Relaxed structures from a DFT study of an N vacancy near the interface of SiO2 on Si3N4

They can include metastable forms and reference structures, such as a clean host or a free molecule. Learned potentials proposed many of the starting structures, and made any amorphous part.

A periodic cell (H11N80O75Si97, charge +2, net moment 1 μB), relaxed in r2SCAN:
263
Lattice="11.3 0 0 0 11.3 0 0.0291 0.0511 25.4063" pbc="T T T"
O 8.616 8.677 0.108
N 1.847 6.27 0.162
Si 3.518 9.82 0.227
O 6.639 10.106 0.151
O 9.078 5.917 0.343
Si 7.031 8.551 0.252
O 10.706 10.558 0.309
N 10.892 7.841 0.391
Si 9.641 2.18 0.614
N 4.141 8.242 0.722
O 5.044 5.866 0.759
O 11.079 2.914 0.868
Si 5.475 10.847 0.968
Si 1.153 1.996 1.051
Si 6.164 4.737 1.07
N 8.3 3.005 1.218
Si 3.531 3.765 1.282
Si 10.041 6.61 1.434
N 6.173 0.985 1.481
N 2.472 10.235 1.515
O 2.592 2.482 1.626
N 5.119 3.469 1.744
N 9.251 0.767 1.751
N 6.641 7.922 1.825
Si 7.727 1.48 1.946
Si 1.597 6.144 1.862
Si 10.681 11.116 1.879
N 11.265 5.532 1.966
N 2.738 4.931 2.234
N 0.637 0.946 2.278
Si 5.01 8.364 2.266
N 7.163 5.21 2.418
N 5.049 10.064 2.514
Si 5.489 2.043 2.684
Si 8.051 3.776 2.737
Si 1.512 9.32 2.678
N 11.124 9.752 2.799
Si 7.409 6.865 2.937
N 9.172 7.089 2.908
N 1.6 7.576 2.929
H 10.459 8.998 2.919
Si 3.579 10.845 2.938
N 7.091 2.401 3.333
Si 11.008 4.647 3.423
H 3.624 6.961 3.475
N 4.226 1.165 3.572
N 4.472 7.48 3.646
N 0.894 3.454 3.721
N 9.496 3.874 3.685
Si 2.422 4.245 3.778
H 9.649 1.591 3.919
Si 0.681 1.725 3.878
N 2.445 10.035 3.924
N 10.43 1.334 4.5
N 2.476 5.682 4.644
N 11.222 6.054 4.594
Si 9.718 6.776 4.567
Si 1.427 6.958 4.638
N 6.872 7.245 4.585
N 3.46 3.513 4.925
N 1.91 1.17 4.979
Si 3.507 1.843 5.089
Si 5.257 7.181 5.149
H 7.403 2.397 5.198
N 8.582 5.552 5.257
Si 1.855 10.754 5.322
Si 9.057 3.928 5.391
Si 10.242 0.355 5.837
N 0.262 10.448 5.772
N 8.036 2.7 5.947
Si 3.315 4.979 5.911
N 9.268 7.829 5.859
N 4.867 5.663 6.016
Si 7.823 6.85 5.98
N 1.895 7.716 6.145
H 10.966 4.884 6.296
N 8.879 10.725 6.306
N 5.079 8.282 6.514
N 3.025 10.187 6.457
H 5.52 10.665 6.5
N 10.231 4.245 6.594
N 4.174 1.555 6.677
Si 3.368 8.544 6.803
Si 9.276 9.132 6.93
Si 4.273 11.17 7.066
N 2.255 5.173 7.306
N 10.678 0.93 7.361
Si 5.774 5.287 7.449
N 6.996 6.569 7.421
Si 0.281 10.7 7.476
Si 7.431 2.513 7.556
N 6.039 3.566 7.635
Si 1.822 6.812 7.691
N 7.682 9.187 7.772
Si 7.948 10.932 7.793
N 6.769 0.909 7.949
Si 6.318 8.162 7.871
N 10.707 9.326 8.006
Si 4.648 2.579 8.095
N 1.574 0.275 8.207
N 0.525 3.241 8.261
Si 10.192 3.86 8.267
N 3.168 7.68 8.298
Si 0.487 1.563 8.449
N 8.877 2.786 8.517
Si 1.948 4.115 8.614
N 4.198 10.924 8.786
N 3.212 3.087 8.867
N 4.881 5.555 8.862
N 0.581 6.98 8.897
N 8.864 11.23 9.215
Si 5.647 0.44 9.307
Si 0.233 8.624 9.315
Si 4.278 7.034 9.456
N 5.59 8.18 9.465
Si 2.563 11.015 9.481
Si 9.361 1.538 9.628
H 5.259 4.999 9.624
N 10.166 4.962 9.554
N 5.085 1.943 9.737
N 1.684 9.568 9.874
N 11.056 1.385 10.007
N 1.688 4.867 10.143
H 9.323 4.956 10.111
Si 0.232 5.792 10.188
N 6.462 10.682 10.316
Si 3.535 2.339 10.44
N 2.379 1.04 10.707
Si 8.042 11.217 10.715
N 10.888 8.702 10.893
Si 5.845 9.172 10.861
N 8.401 1.627 11.021
N 3.832 6.525 11.039
H 8.768 7.077 11.033
Si 0.617 0.916 11.416
Si 2.9 5.052 11.361
Si 1.152 9.241 11.48
N 3.641 3.515 11.718
N 11.143 6.275 11.82
Si 9.942 7.565 11.769
O 7.031 8.771 11.929
N 4.444 9.207 11.919
Si 3.741 7.669 12.331
N 0.915 10.709 12.281
N 8.692 10.792 12.259
N 2.008 8.036 12.406
Si 9.053 1.21 12.536
N 10.754 1.637 12.627
O 2.191 5.432 12.779
O 5.59 4.764 12.925
Si 1.117 6.634 12.937
Si 7.421 9.96 13.021
N 6.069 11.086 13.051
Si 4.515 3.566 13.267
N 9.594 8.183 13.32
Si 4.587 10.271 13.337
H 10.177 8.987 13.535
O 3.229 11.143 13.539
O 5.386 2.261 13.594
O 8.019 1.662 13.723
N 4.631 7.075 13.756
Si 1.665 10.764 13.818
Si 5.989 5.983 13.916
O 7.438 6.769 13.892
Si 6.481 1.166 13.989
Si 0.101 1.917 14.163
O 1.214 3.076 14.176
O 0.79 6.886 14.513
Si 8.399 7.951 14.527
O 0.87 0.572 14.646
O 3.596 3.773 14.629
O 1.469 9.432 14.678
N 7.557 9.453 14.661
N 4.827 9.564 14.915
O 10.264 2.245 15.239
O 6.163 5.177 15.324
Si 4.488 7.934 15.255
Si 2.249 3.285 15.423
O 6.361 0.542 15.498
Si 1.49 8.023 15.456
Si 6.274 10.196 15.645
O 3.013 7.638 15.828
O 9.122 7.755 15.955
O 2.434 1.856 16.232
O 5.598 7.41 16.344
O 1.504 4.334 16.465
Si 6.304 5.98 16.718
Si 10.244 1.983 16.829
O 10.481 5.755 16.836
O 0.775 8.227 16.881
O 8.759 1.495 17.164
Si 9.288 6.771 17.223
O 0.091 0.943 17.266
O 7.803 6.105 17.327
O 6.185 9.939 17.252
Si 1.697 0.876 17.357
Si 0.196 4.639 17.417
O 1.975 10.55 17.469
O 10.573 3.336 17.62
O 5.46 5.14 17.772
Si 1.227 9.229 18.086
O 4.691 2.767 18.316
Si 7.969 1.766 18.534
O 7.285 3.235 18.54
O 9.657 7.495 18.644
Si 5.839 10.745 18.616
O 4.377 0.125 18.723
O 6.829 0.686 18.742
O 2.271 1.552 18.721
Si 5.806 3.881 18.705
O 11.127 9.683 18.777
O 0.612 5.099 18.902
Si 3.846 1.616 19.082
O 2.128 8.342 19.147
Si 9.968 8.828 19.518
O 9.041 1.5 19.715
O 8.565 9.596 19.739
O 6.025 9.811 19.941
O 5.746 4.525 20.187
O 3.892 6.499 20.206
Si 2.561 7.416 20.417
Si 0.78 4.937 20.492
O 3.984 2.078 20.628
O 1.873 3.762 20.718
Si 7.377 9.825 20.832
O 1.379 6.4 20.934
Si 4.877 5.538 21.087
O 10.542 8.697 21.054
Si 8.946 0.98 21.236
O 10.707 4.515 21.315
Si 3.17 3.171 21.48
O 7.659 11.299 21.506
O 10.221 0.049 21.615
O 2.952 8.444 21.642
O 4.007 4.482 21.996
O 5.851 6.455 21.988
O 7.32 8.667 21.98
O 8.958 2.391 22.05
Si 10.798 9.93 22.091
O 1.085 10.198 22.322
Si 10.079 3.5 22.451
O 2.695 2.316 22.758
Si 6.887 7.352 22.835
Si 2.149 9.118 22.84
O 11.301 2.586 22.979
O 8.175 6.441 23.253
O 1.187 7.897 23.447
O 10.143 9.43 23.499
Si 1.442 2.786 23.625
O 9.424 4.287 23.729
O 1.564 4.477 23.679
O 3.807 6.443 23.925
O 2.999 9.67 24.095
Si 2.746 5.304 24.425
Si 8.394 5.326 24.421
N 6.231 7.745 24.392
H 9.556 1.723 24.658
O 1.529 1.784 24.904
Si 0.86 7.375 24.873
O 6.985 4.74 25.015
O 3.53 4.083 25.108
Si 4.801 7.098 25.071
Si 10.079 9.279 25.086

A periodic cell (H11N80O75Si97, charge -1), relaxed in r2SCAN:
263
Lattice="11.3 0 0 0 11.3 0 0.0291 0.0511 25.4063" pbc="T T T"
Si 3.461 9.692 0.161
O 6.376 10.176 0.204
O 9.064 5.921 0.329
N 1.832 6.486 0.325
Si 6.891 8.662 0.258
O 10.549 10.604 0.285
N 10.806 7.906 0.443
Si 9.613 2.211 0.648
O 5.045 5.822 0.725
N 4.195 8.2 0.751
N 1.843 9.351 0.832
O 11.056 2.939 0.894
Si 1.147 2.043 1.075
Si 6.178 4.725 1.064
Si 5.173 10.925 1.102
N 8.263 3.045 1.214
Si 3.501 3.841 1.35
Si 10.057 6.641 1.39
N 6.137 0.986 1.574
O 2.537 2.577 1.709
N 5.1 3.489 1.75
N 9.237 0.833 1.784
N 6.625 7.942 1.823
Si 10.629 11.128 1.859
Si 7.693 1.506 1.965
N 11.244 5.523 1.981
Si 1.568 6.158 1.951
N 0.647 0.92 2.231
Si 4.992 8.374 2.31
N 2.754 4.991 2.359
N 7.157 5.238 2.408
Si 1.397 9.253 2.54
N 4.986 10.018 2.635
Si 5.509 2.102 2.756
Si 8.057 3.816 2.75
H 10.349 9.024 2.849
N 11.034 9.772 2.805
Si 7.402 6.9 2.923
N 9.164 7.105 2.878
Si 3.726 11.207 2.877
N 1.51 7.578 3.041
N 7.114 2.465 3.357
Si 10.99 4.639 3.431
H 3.653 6.815 3.463
N 2.382 10.219 3.557
N 0.884 3.454 3.746
N 9.503 3.85 3.694
N 4.418 7.441 3.663
Si 0.711 1.722 3.845
N 4.44 1.296 3.862
Si 2.389 4.269 3.871
H 9.686 1.741 3.985
N 10.46 1.308 4.461
Si 9.667 6.739 4.521
N 11.175 6.028 4.622
N 6.837 7.354 4.572
N 2.416 5.703 4.746
Si 1.355 6.964 4.692
N 1.96 1.178 4.932
N 3.399 3.557 5.058
N 8.48 5.556 5.13
Si 5.248 7.209 5.136
Si 1.889 10.738 5.098
Si 3.535 1.901 5.187
H 7.407 2.438 5.178
Si 9.041 3.999 5.412
N 0.319 10.431 5.688
Si 10.281 0.329 5.785
N 9.265 7.8 5.841
N 8.039 2.72 5.943
Si 7.797 6.839 5.916
Si 3.297 5.023 5.981
N 4.865 5.683 6.037
N 1.85 7.729 6.206
H 10.907 4.919 6.305
N 3.056 10.174 6.278
N 8.912 10.707 6.282
N 5.067 8.289 6.54
H 5.534 10.712 6.451
N 10.219 4.231 6.596
N 4.136 1.565 6.785
Si 3.355 8.549 6.785
Si 9.288 9.102 6.887
Si 4.261 11.158 7.006
N 10.733 0.876 7.324
N 2.27 5.201 7.396
Si 5.795 5.288 7.437
N 7.013 6.566 7.402
Si 0.358 10.66 7.384
Si 7.46 2.503 7.539
N 6.063 3.561 7.677
Si 1.818 6.828 7.735
Si 6.326 8.15 7.84
N 7.694 9.179 7.755
Si 7.977 10.913 7.756
N 6.795 0.887 7.939
N 10.751 9.312 7.961
Si 4.671 2.582 8.136
N 1.625 0.224 8.176
Si 10.26 3.799 8.21
N 0.597 3.172 8.29
N 3.162 7.717 8.324
Si 0.529 1.51 8.421
N 8.922 2.734 8.5
Si 1.956 4.09 8.649
N 4.215 10.852 8.738
N 3.273 3.139 8.938
N 4.906 5.565 8.857
N 0.58 6.981 8.951
N 8.879 11.188 9.199
Si 5.66 0.392 9.257
Si 0.229 8.631 9.305
Si 4.288 7.036 9.437
N 10.214 4.879 9.549
N 5.614 8.163 9.464
Si 2.595 10.98 9.456
Si 9.397 1.492 9.593
H 5.277 5.012 9.621
N 5.095 1.876 9.752
N 1.688 9.561 9.886
N 11.08 1.297 9.987
H 9.327 4.922 10.029
N 1.685 4.848 10.186
Si 0.228 5.76 10.193
N 6.469 10.665 10.315
Si 3.561 2.313 10.449
N 2.407 1.008 10.699
Si 8.054 11.197 10.683
Si 5.858 9.155 10.841
N 10.885 8.709 10.898
N 8.43 1.6 10.996
N 3.849 6.51 11.037
H 8.776 7.072 11.039
Si 0.644 0.882 11.382
Si 2.91 5.037 11.361
Si 1.157 9.229 11.475
N 3.655 3.494 11.743
N 11.141 6.266 11.834
Si 9.956 7.561 11.764
O 7.027 8.754 11.94
N 4.455 9.195 11.918
N 8.697 10.771 12.245
Si 3.748 7.656 12.316
N 0.932 10.692 12.291
N 2.018 8.025 12.409
Si 9.072 1.186 12.504
N 10.772 1.61 12.612
O 2.214 5.43 12.793
O 5.612 4.755 12.93
Si 1.127 6.623 12.929
Si 7.425 9.954 13.006
N 6.076 11.081 13.051
Si 4.528 3.558 13.267
N 9.609 8.182 13.323
Si 4.598 10.26 13.323
H 10.165 9.013 13.506
O 3.251 11.145 13.544
O 5.408 2.263 13.617
O 8.038 1.645 13.702
N 4.649 7.066 13.754
Si 1.687 10.757 13.81
Si 6.008 5.982 13.908
O 7.457 6.768 13.891
Si 6.501 1.158 13.978
Si 0.115 1.895 14.142
O 1.225 3.061 14.17
O 0.805 6.88 14.511
Si 8.413 7.957 14.523
O 0.892 0.562 14.648
O 3.611 3.768 14.638
O 1.509 9.429 14.682
N 7.565 9.455 14.657
N 4.837 9.555 14.909
O 10.276 2.223 15.22
Si 4.502 7.925 15.248
O 6.198 5.175 15.316
Si 2.257 3.28 15.415
Si 1.509 8.016 15.448
O 6.38 0.538 15.492
Si 6.28 10.195 15.64
O 3.03 7.624 15.827
O 9.119 7.763 15.962
O 2.446 1.858 16.234
O 5.611 7.401 16.342
O 1.503 4.332 16.447
Si 6.321 5.972 16.714
Si 10.25 1.98 16.811
O 10.485 5.762 16.82
O 0.782 8.23 16.865
O 8.764 1.499 17.15
Si 9.3 6.78 17.231
O 6.174 9.945 17.249
O 0.103 0.954 17.264
O 7.814 6.108 17.336
Si 1.71 0.877 17.36
Si 0.197 4.641 17.404
O 1.98 10.551 17.464
O 10.562 3.345 17.585
O 5.467 5.11 17.738
Si 1.224 9.228 18.081
O 4.702 2.77 18.37
Si 7.989 1.765 18.536
O 7.299 3.233 18.544
O 9.682 7.494 18.647
Si 5.848 10.75 18.626
O 4.388 0.134 18.749
O 6.84 0.692 18.716
O 2.28 1.551 18.723
Si 5.823 3.889 18.723
O 11.116 9.691 18.741
O 0.612 5.082 18.884
Si 3.845 1.619 19.128
O 2.113 8.336 19.129
Si 9.99 8.83 19.537
O 9.069 1.485 19.696
O 8.575 9.577 19.737
O 6.05 9.819 19.939
O 5.792 4.594 20.168
O 3.865 6.5 20.155
Si 2.53 7.407 20.419
Si 0.765 4.927 20.487
O 3.95 2.072 20.672
O 1.877 3.77 20.698
Si 7.4 9.824 20.848
O 1.339 6.397 20.903
O 10.597 8.702 21.043
Si 4.878 5.588 21.067
Si 8.999 0.967 21.232
O 10.684 4.497 21.268
Si 3.164 3.214 21.508
O 7.69 11.309 21.481
O 2.898 8.397 21.639
O 10.267 11.328 21.572
O 4.033 4.511 21.942
O 5.825 6.532 21.948
O 8.998 2.378 22.029
O 7.33 8.681 21.986
Si 10.858 9.922 22.121
O 1.144 10.209 22.296
Si 10.086 3.514 22.461
O 2.696 2.441 22.82
Si 6.86 7.381 22.866
Si 2.215 9.142 22.889
O 0.033 2.64 22.981
O 8.137 6.442 23.229
O 10.149 9.448 23.484
Si 1.442 2.924 23.693
O 9.392 4.305 23.688
O 1.468 4.606 23.719
O 1.3 8.129 23.768
O 3.314 9.726 23.906
O 3.723 6.469 23.953
Si 8.383 5.349 24.42
N 6.172 7.769 24.376
Si 2.553 5.494 24.572
H 9.547 1.77 24.682
O 1.54 1.878 24.928
O 6.978 4.737 24.985
Si 4.776 7.075 25.079
Si 9.996 9.268 25.086
O 3.322 4.207 25.201
Si 1.172 8.051 25.385
O 8.489 8.841 25.366

A periodic cell (H11N80O75Si97, charge -1), relaxed in r2SCAN:
263
Lattice="11.3 0 0 0 11.3 0 0.0291 0.0511 25.4063" pbc="T T T"
Si 1.159 8.036 0.03
O 6.395 10.173 0.204
O 9.077 5.945 0.331
Si 6.922 8.651 0.264
Si 3.408 9.809 0.25
O 10.574 10.601 0.288
N 1.875 6.534 0.363
N 10.818 7.914 0.456
Si 9.649 2.219 0.639
O 5.036 5.944 0.74
N 4.254 8.362 0.77
O 11.081 2.951 0.929
N 1.841 9.382 0.9
Si 6.161 4.822 1.035
Si 1.162 2.034 1.061
N 8.297 3.066 1.176
Si 5.318 10.929 1.158
Si 3.501 3.837 1.301
Si 10.069 6.652 1.406
N 6.135 1.06 1.501
O 2.616 2.503 1.608
N 5.121 3.561 1.666
N 9.239 0.831 1.758
N 6.654 7.974 1.845
Si 7.711 1.548 1.93
Si 10.646 11.124 1.866
N 11.252 5.526 1.982
Si 1.579 6.148 1.973
N 0.684 0.893 2.208
N 2.728 4.935 2.329
Si 5.046 8.427 2.342
N 7.166 5.269 2.376
Si 1.442 9.265 2.616
Si 5.513 2.198 2.668
Si 8.071 3.846 2.712
N 5.095 10.108 2.669
N 11.071 9.784 2.828
Si 7.415 6.904 2.946
N 9.174 7.112 2.891
H 10.391 9.045 2.962
N 1.534 7.559 3.079
N 7.109 2.505 3.303
Si 10.998 4.607 3.419
H 3.442 7.287 3.522
N 4.393 1.383 3.639
N 2.491 10.135 3.64
N 0.889 3.409 3.704
N 9.501 3.839 3.679
N 4.413 7.526 3.672
Si 0.715 1.676 3.844
Si 2.399 4.219 3.852
Si 4.159 10.896 3.896
H 9.695 1.792 4.02
N 10.448 1.262 4.428
Si 9.662 6.707 4.531
N 11.164 5.981 4.621
N 6.801 7.343 4.572
N 2.419 5.653 4.726
Si 1.343 6.901 4.731
N 1.939 1.139 4.94
N 3.398 3.494 5.027
Si 3.555 1.817 5.125
N 8.443 5.536 5.091
H 7.385 2.428 5.168
Si 5.209 7.187 5.155
Si 1.891 10.692 5.156
Si 9.018 3.988 5.404
N 0.289 10.404 5.673
Si 10.259 0.294 5.771
N 9.25 7.758 5.845
N 8.031 2.693 5.919
Si 7.772 6.814 5.911
Si 3.287 4.953 5.966
N 4.847 5.641 6.025
N 1.817 7.634 6.242
H 10.863 4.924 6.329
N 8.891 10.662 6.262
N 2.888 10.062 6.461
H 5.59 10.566 6.502
N 10.163 4.247 6.614
N 5.011 8.24 6.563
N 4.191 1.514 6.709
Si 4.261 11.073 6.798
Si 3.296 8.474 6.877
Si 9.277 9.069 6.889
N 10.694 0.845 7.31
N 2.254 5.119 7.377
Si 5.779 5.241 7.429
N 6.987 6.531 7.388
Si 0.348 10.633 7.375
Si 7.443 2.463 7.521
N 6.048 3.518 7.646
N 7.672 9.14 7.742
Si 7.956 10.879 7.737
Si 1.792 6.731 7.755
Si 6.3 8.115 7.843
N 6.784 0.852 7.902
N 10.738 9.277 7.95
Si 4.657 2.518 8.096
N 1.58 0.227 8.176
Si 10.221 3.78 8.222
N 0.55 3.149 8.281
Si 0.48 1.489 8.413
N 3.136 7.6 8.37
N 8.894 2.704 8.49
Si 1.936 4.026 8.641
N 4.192 10.82 8.655
N 3.249 3.064 8.902
N 4.91 5.497 8.867
N 0.541 6.921 8.947
Si 5.614 0.332 9.195
N 8.852 11.157 9.185
Si 0.221 8.587 9.289
Si 2.6 10.946 9.395
Si 4.29 6.959 9.459
N 5.598 8.109 9.467
Si 9.368 1.46 9.584
N 10.182 4.837 9.579
H 5.288 4.924 9.613
N 5.09 1.828 9.719
N 1.68 9.526 9.854
N 11.047 1.273 9.983
H 9.317 4.834 10.098
N 1.678 4.805 10.176
Si 0.21 5.712 10.203
N 6.437 10.629 10.282
Si 3.558 2.261 10.423
N 2.397 0.968 10.681
Si 8.015 11.171 10.663
Si 5.839 9.123 10.827
N 10.886 8.671 10.885
N 8.402 1.573 10.986
H 8.77 7.044 11.043
N 3.853 6.456 11.057
Si 0.642 0.847 11.357
Si 2.899 4.993 11.36
Si 1.16 9.199 11.45
N 3.659 3.456 11.721
N 11.133 6.231 11.843
Si 9.955 7.534 11.76
O 7.01 8.726 11.929
N 4.443 9.161 11.913
N 8.68 10.74 12.22
Si 3.744 7.621 12.315
N 0.923 10.658 12.275
N 2.014 7.993 12.399
Si 9.064 1.152 12.484
N 10.764 1.578 12.599
O 2.2 5.391 12.79
O 5.621 4.731 12.928
Si 1.124 6.596 12.931
Si 7.412 9.929 12.989
N 6.066 11.058 13.035
Si 4.532 3.533 13.244
N 9.61 8.164 13.318
Si 4.587 10.238 13.307
H 10.161 9.001 13.489
O 3.243 11.125 13.53
O 5.411 2.242 13.605
O 8.041 1.61 13.692
N 4.65 7.041 13.756
Si 1.679 10.736 13.793
Si 6.01 5.959 13.908
O 7.46 6.749 13.898
Si 6.501 1.134 13.96
Si 0.113 1.88 14.122
O 1.221 3.05 14.152
O 0.815 6.865 14.518
Si 8.413 7.948 14.516
O 0.893 0.549 14.634
O 3.614 3.754 14.615
N 7.556 9.44 14.645
O 1.511 9.414 14.68
N 4.829 9.541 14.898
O 10.286 2.23 15.21
Si 4.507 7.911 15.241
O 6.2 5.162 15.323
Si 2.255 3.284 15.39
Si 1.519 8.005 15.45
O 6.376 0.524 15.478
Si 6.271 10.182 15.626
O 3.039 7.609 15.831
O 9.121 7.776 15.961
O 2.442 1.87 16.226
O 5.626 7.404 16.333
O 1.515 4.349 16.424
Si 6.333 5.977 16.709
Si 10.261 2.007 16.801
O 10.498 5.785 16.821
O 0.814 8.23 16.881
O 8.766 1.552 17.14
Si 9.307 6.797 17.23
O 6.154 9.952 17.242
O 0.101 0.97 17.263
O 7.827 6.111 17.335
Si 1.709 0.898 17.354
Si 0.219 4.667 17.391
O 1.988 10.574 17.46
O 10.591 3.367 17.579
O 5.477 5.137 17.751
Si 1.237 9.254 18.081
O 4.704 2.798 18.379
Si 7.993 1.789 18.529
O 7.299 3.255 18.576
O 9.683 7.518 18.649
Si 5.847 10.773 18.611
O 6.851 0.705 18.689
O 2.278 1.577 18.718
Si 5.824 3.917 18.736
O 11.119 9.714 18.725
O 4.392 0.167 18.763
O 0.641 5.127 18.869
Si 3.841 1.65 19.132
O 2.126 8.406 19.17
Si 10.001 8.858 19.531
O 9.079 1.495 19.682
O 8.588 9.606 19.745
O 6.056 9.847 19.931
O 5.779 4.63 20.179
O 3.876 6.578 20.197
Si 0.771 4.989 20.474
Si 2.54 7.482 20.461
O 3.936 2.116 20.676
O 1.874 3.827 20.706
Si 7.403 9.863 20.84
O 1.347 6.455 20.912
O 10.623 8.748 21.037
Si 4.881 5.634 21.08
Si 9.001 1.003 21.223
O 10.678 4.565 21.245
O 7.688 0.05 21.474
Si 3.161 3.265 21.51
O 10.262 0.065 21.595
O 2.906 8.469 21.699
O 8.997 2.427 22
O 4.026 4.564 21.956
O 5.843 6.557 21.968
O 7.326 8.73 21.989
Si 10.863 9.959 22.127
O 1.143 10.271 22.336
Si 10.078 3.572 22.427
O 2.694 2.503 22.829
O 0.031 2.707 22.945
Si 6.871 7.426 22.866
Si 2.23 9.234 22.946
O 8.162 6.515 23.243
O 10.154 9.454 23.483
Si 1.425 2.977 23.684
O 9.378 4.348 23.663
O 1.452 4.663 23.75
O 1.336 8.208 23.827
O 3.708 6.569 23.965
O 3.3 9.868 23.991
Si 8.393 5.397 24.414
N 6.175 7.818 24.376
Si 2.559 5.552 24.577
H 9.622 1.787 24.667
O 1.491 1.895 24.892
O 6.968 4.816 24.969
Si 4.757 7.181 25.085
Si 10.018 9.272 25.086
O 3.36 4.266 25.161
O 8.507 8.861 25.373
